Relaxed structures from a DFT study of CHC adsorbed on Rh(211)

They can include metastable forms and reference structures, such as a clean host or a free molecule. Learned potentials proposed many of the starting structures, and made any amorphous part.

A slab (C2HRh72), relaxed in rev-vdW-DF2 with the first 36 atoms held:
75
Lattice="10.4379 0 0 -2.0876 10.227 0 0 0 22.5" pbc="T T F"
Rh 9.394 0.852 6
Rh 7.307 2.557 6
Rh 5.219 4.261 6
Rh 3.131 5.966 6
Rh 1.044 7.67 6
Rh -1.044 9.375 6
Rh 3.479 0 6.778
Rh 1.392 1.704 6.778
Rh -0.696 3.409 6.778
Rh 7.654 5.114 6.778
Rh 5.567 6.818 6.778
Rh 3.479 8.523 6.778
Rh 5.915 0.852 7.556
Rh 3.827 2.557 7.556
Rh 1.74 4.261 7.556
Rh -0.348 5.966 7.556
Rh 8.002 7.67 7.556
Rh 5.915 9.375 7.556
Rh 0 0 8.334
Rh 8.35 1.704 8.334
Rh 6.263 3.409 8.334
Rh 4.175 5.114 8.334
Rh 2.088 6.818 8.334
Rh 0 8.523 8.334
Rh 2.436 0.852 9.112
Rh 0.348 2.557 9.112
Rh 8.698 4.261 9.112
Rh 6.611 5.966 9.112
Rh 4.523 7.67 9.112
Rh 2.436 9.375 9.112
Rh 6.959 0 9.89
Rh 4.871 1.704 9.89
Rh 2.783 3.409 9.89
Rh 0.696 5.114 9.89
Rh -1.392 6.818 9.89
Rh 6.959 8.523 9.89
Rh 9.391 0.828 10.63
Rh 7.299 2.547 10.635
Rh 5.196 4.253 10.63
Rh 1.04 7.665 10.644
Rh 3.114 5.955 10.655
Rh -1.051 9.356 10.654
Rh 1.374 1.677 11.397
Rh 9.722 3.388 11.411
Rh 7.638 5.09 11.41
Rh 5.544 6.795 11.397
Rh 3.462 8.502 11.401
Rh 1.375 10.206 11.401
Rh 5.907 0.843 12.17
Rh 3.834 2.555 12.182
Rh 1.735 4.261 12.18
Rh -0.353 5.959 12.176
Rh 8.003 7.666 12.18
Rh 5.912 9.381 12.182
Rh 8.38 1.683 13.025
Rh 6.235 3.434 13.026
Rh 4.17 5.107 13.019
Rh 2.084 6.818 13.042
Rh 0.001 8.519 13.042
Rh 8.345 10.221 13.02
Rh 2.417 0.835 13.695
Rh 0.391 2.541 13.71
Rh 6.587 6.005 13.709
Rh 4.51 7.649 13.695
Rh 2.424 9.36 13.697
Rh 8.663 4.218 13.86
Rh 2.767 3.36 14.418
Rh 0.654 5.061 14.411
Rh 9.003 6.767 14.411
Rh 6.913 8.496 14.418
Rh 4.871 1.677 14.478
C 7.455 2.738 14.484
Rh 4.845 10.221 14.478
C 6.753 1.878 15.356
H 6.811 1.947 16.454

A slab (C2HRh72), relaxed in rev-vdW-DF2 with the first 36 atoms held:
75
Lattice="10.4379 0 0 -2.0876 10.227 0 0 0 22.5" pbc="T T F"
Rh 9.394 0.852 6
Rh 7.307 2.557 6
Rh 5.219 4.261 6
Rh 3.131 5.966 6
Rh 1.044 7.67 6
Rh -1.044 9.375 6
Rh 3.479 0 6.778
Rh 1.392 1.704 6.778
Rh -0.696 3.409 6.778
Rh 7.654 5.114 6.778
Rh 5.567 6.818 6.778
Rh 3.479 8.523 6.778
Rh 5.915 0.852 7.556
Rh 3.827 2.557 7.556
Rh 1.74 4.261 7.556
Rh -0.348 5.966 7.556
Rh 8.002 7.67 7.556
Rh 5.915 9.375 7.556
Rh 0 0 8.334
Rh 8.35 1.704 8.334
Rh 6.263 3.409 8.334
Rh 4.175 5.114 8.334
Rh 2.088 6.818 8.334
Rh 0 8.523 8.334
Rh 2.436 0.852 9.112
Rh 0.348 2.557 9.112
Rh 8.698 4.261 9.112
Rh 6.611 5.966 9.112
Rh 4.523 7.67 9.112
Rh 2.436 9.375 9.112
Rh 6.959 0 9.89
Rh 4.871 1.704 9.89
Rh 2.783 3.409 9.89
Rh 0.696 5.114 9.89
Rh -1.392 6.818 9.89
Rh 6.959 8.523 9.89
Rh 9.384 0.836 10.642
Rh 7.298 2.547 10.64
Rh 1.039 7.667 10.643
Rh 5.206 4.25 10.659
Rh 3.115 5.955 10.654
Rh -1.055 9.359 10.653
Rh 1.37 1.68 11.395
Rh 9.717 3.386 11.408
Rh 7.642 5.088 11.41
Rh 5.546 6.796 11.396
Rh 3.457 8.499 11.402
Rh 1.368 10.205 11.402
Rh 5.9 0.836 12.15
Rh 3.824 2.556 12.181
Rh 1.734 4.261 12.177
Rh -0.356 5.962 12.174
Rh 8.002 7.669 12.179
Rh 5.908 9.37 12.177
Rh 8.366 1.697 13.035
Rh 4.162 5.109 13.03
Rh 2.079 6.817 13.043
Rh -0.002 8.521 13.036
Rh 8.342 10.225 13.029
Rh 6.248 3.446 13.082
Rh 2.411 0.833 13.688
Rh 0.363 2.546 13.704
Rh 6.588 6.016 13.709
Rh 4.504 7.655 13.693
Rh 2.424 9.356 13.704
Rh 8.7 4.238 13.83
Rh 4.841 1.655 14.444
Rh 2.75 3.351 14.415
Rh 0.664 5.069 14.415
Rh 9.015 6.801 14.416
Rh 6.912 8.498 14.417
Rh 4.854 10.218 14.451
C 6.973 2.028 14.593
C 7.27 3.34 14.976
H 6.944 3.828 15.904
